Relaxed structures: Im-3m Na(110) on F-43m ScPtSb(110)

9 cells of Na(110) on 4 of ScPtSb(110), with [1-11] along [1-1-1]; the film is strained by +1.0% and +1.0% in the plane and −0.7% along its normal. The learned potential PET-MAD placed the film on the substrate, for up to three pairs of terminations. DFT then relaxed up to 6 Å on each side of the interface, with the rest of the substrate held and the rest of the film rigid, and the same atoms of each slab alone.

The interface (Na36Pt40Sb40Sc40), relaxed in r2SCAN+rVV10:
156
Lattice="8.9639 6.3384 0 -8.9639 6.3384 0 0 0 44.8" pbc="T T F"
Sb -6.72 6.236 6.538
Sb -2.238 6.236 6.538
Sb 2.244 6.236 6.538
Sb 6.725 6.236 6.538
Sc -2.238 3.084 6.818
Sc 2.244 3.084 6.818
Sc -2.238 9.422 6.818
Sc 2.244 9.422 6.818
Pt 0.001 1.497 6.901
Pt -4.481 7.836 6.901
Pt 0.001 7.836 6.901
Pt 4.483 7.836 6.901
Sb -4.482 3.183 8.97
Sb 0 3.183 8.97
Sb 4.482 3.183 8.97
Pt -2.244 4.739 8.967
Pt 2.238 4.739 8.967
Sc -4.481 6.318 8.951
Sc 0.001 6.318 8.951
Sc 4.483 6.318 8.951
Sb 0 9.521 8.97
Pt -2.244 11.078 8.967
Pt 2.238 11.078 8.967
Sc 0.001 12.657 8.951
Pt 0 1.585 11.202
Sc -2.241 3.169 11.202
Sc 2.241 3.169 11.202
Sb -6.723 6.338 11.202
Sb -2.241 6.338 11.202
Sb 2.241 6.338 11.202
Sb 6.723 6.338 11.202
Pt -4.482 7.923 11.202
Pt 0 7.923 11.202
Pt 4.482 7.923 11.202
Sc -2.241 9.508 11.202
Sc 2.241 9.508 11.202
Sc 0 0 13.443
Sb -4.482 3.169 13.443
Sb 0 3.169 13.443
Sb 4.482 3.169 13.443
Pt -6.723 4.754 13.443
Pt -2.241 4.754 13.443
Pt 2.241 4.754 13.443
Pt 6.723 4.754 13.443
Sc -4.482 6.338 13.443
Sc 0 6.338 13.443
Sc 4.482 6.338 13.443
Sb 0 9.508 13.443
Pt 0 1.585 15.684
Sc -2.241 3.169 15.684
Sc 2.241 3.169 15.684
Sb -6.723 6.338 15.684
Sb -2.241 6.338 15.684
Sb 2.241 6.338 15.684
Sb 6.723 6.338 15.684
Pt -4.482 7.923 15.684
Pt 0 7.923 15.684
Pt 4.482 7.923 15.684
Sc -2.241 9.508 15.684
Sc 2.241 9.508 15.684
Sc 0 0 17.925
Sb -4.482 3.169 17.925
Sb 0 3.169 17.925
Sb 4.482 3.169 17.925
Pt -6.723 4.754 17.925
Pt -2.241 4.754 17.925
Pt 2.241 4.754 17.925
Pt 6.723 4.754 17.925
Sc -4.482 6.338 17.925
Sc 0 6.338 17.925
Sc 4.482 6.338 17.925
Sb 0 9.508 17.925
Pt 0 1.585 20.166
Sc -2.241 3.169 20.166
Sc 2.241 3.169 20.166
Sb -6.723 6.338 20.166
Sb -2.241 6.338 20.166
Sb 2.241 6.338 20.166
Sb 6.723 6.338 20.166
Pt -4.482 7.923 20.166
Pt 0 7.923 20.166
Pt 4.482 7.923 20.166
Sc -2.241 9.508 20.166
Sc 2.241 9.508 20.166
Sb -4.481 3.168 22.403
Sb 0.003 3.167 22.406
Sb 4.483 3.169 22.408
Pt -2.24 4.743 22.402
Pt 2.242 4.744 22.411
Sc -4.482 6.321 22.384
Sc 0.002 6.32 22.386
Sc 4.483 6.321 22.393
Sb -0.001 9.507 22.405
Pt -2.241 11.083 22.414
Pt 2.241 11.082 22.404
Sc -0.001 12.658 22.39
Pt 0.007 1.553 24.589
Sb -6.714 6.344 24.62
Sb 2.235 6.335 24.637
Sb 6.729 6.331 24.646
Sb -2.244 6.352 24.611
Pt -4.481 7.894 24.584
Pt -0.003 7.894 24.583
Pt 4.483 7.894 24.59
Sc -2.243 3.158 24.663
Sc 2.236 3.18 24.698
Sc -2.237 9.524 24.705
Sc 2.25 9.5 24.673
Sc -0.012 6.259 26.749
Sc 4.478 6.257 26.731
Sc 0.022 12.581 26.741
Pt -6.717 4.774 26.829
Pt -2.24 4.781 26.796
Sc -4.479 6.25 26.755
Pt 2.243 4.814 26.908
Pt 6.724 4.825 26.942
Sb -4.485 9.41 26.922
Sb 0.018 9.398 26.944
Sb -0.022 3.074 26.962
Sb 4.496 9.41 27.002
Na 2.236 1.795 28.725
Na 6.777 7.794 28.721
Na -2.288 8.115 28.749
Na 2.254 7.936 28.775
Na -2.596 4.683 29.635
Na 4.613 4.718 29.569
Na 0.916 4.757 29.603
Na -0.636 10.941 29.588
Na -6.081 4.871 29.65
Na -1.282 7.072 32.229
Na 5.373 7.81 32.172
Na -5.245 8.444 32.219
Na -8.296 6.48 32.326
Na 1.561 9.207 32.445
Na -0.521 3.428 32.53
Na 2.553 5.62 32.535
Na -2.372 10.622 32.602
Na -4.335 4.997 32.68
Na 1.59 2.844 35.372
Na -2.393 4.252 35.372
Na 4.578 4.956 35.372
Na -6.377 5.661 35.372
Na 0.595 6.365 35.372
Na 7.566 7.069 35.372
Na -3.389 7.774 35.372
Na 3.583 8.478 35.372
Na -0.401 9.886 35.372
Na -0.401 3.552 38.307
Na -4.385 4.96 38.307
Na 2.587 5.665 38.307
Na -8.369 6.369 38.307
Na -1.397 7.073 38.307
Na 5.575 7.778 38.307
Na -5.381 8.482 38.307
Na 1.591 9.186 38.307
Na -2.393 10.595 38.307

The strained slab of Im-3m Na(110) alone (Na36), relaxed in r2SCAN+rVV10:
36
Lattice="8.9639 6.3384 0 -8.9639 6.3384 0 0 0 22.4" pbc="T T F"
Na 1.612 2.866 6.833
Na -2.37 4.278 6.82
Na 4.605 4.985 6.822
Na 3.604 8.516 6.837
Na -0.376 9.91 6.825
Na -6.349 5.693 6.854
Na 0.62 6.391 6.86
Na 7.579 7.101 6.86
Na -3.363 7.803 6.861
Na -0.398 3.563 9.713
Na -4.362 4.967 9.724
Na 2.603 5.678 9.722
Na -8.341 6.395 9.724
Na -1.383 7.085 9.732
Na 5.57 7.788 9.723
Na -5.358 8.508 9.716
Na 1.601 9.214 9.723
Na -2.365 10.619 9.716
Na 1.601 2.842 12.645
Na -2.382 4.25 12.645
Na 4.59 4.955 12.645
Na -6.366 5.659 12.645
Na 0.605 6.363 12.645
Na 7.577 7.067 12.645
Na -3.378 7.772 12.645
Na 3.593 8.476 12.645
Na -0.39 9.884 12.645
Na -0.39 3.55 15.58
Na -4.374 4.959 15.58
Na 2.598 5.663 15.58
Na -8.358 6.367 15.58
Na -1.386 7.071 15.58
Na 5.586 7.776 15.58
Na -5.37 8.48 15.58
Na 1.602 9.184 15.58
Na -2.382 10.593 15.58
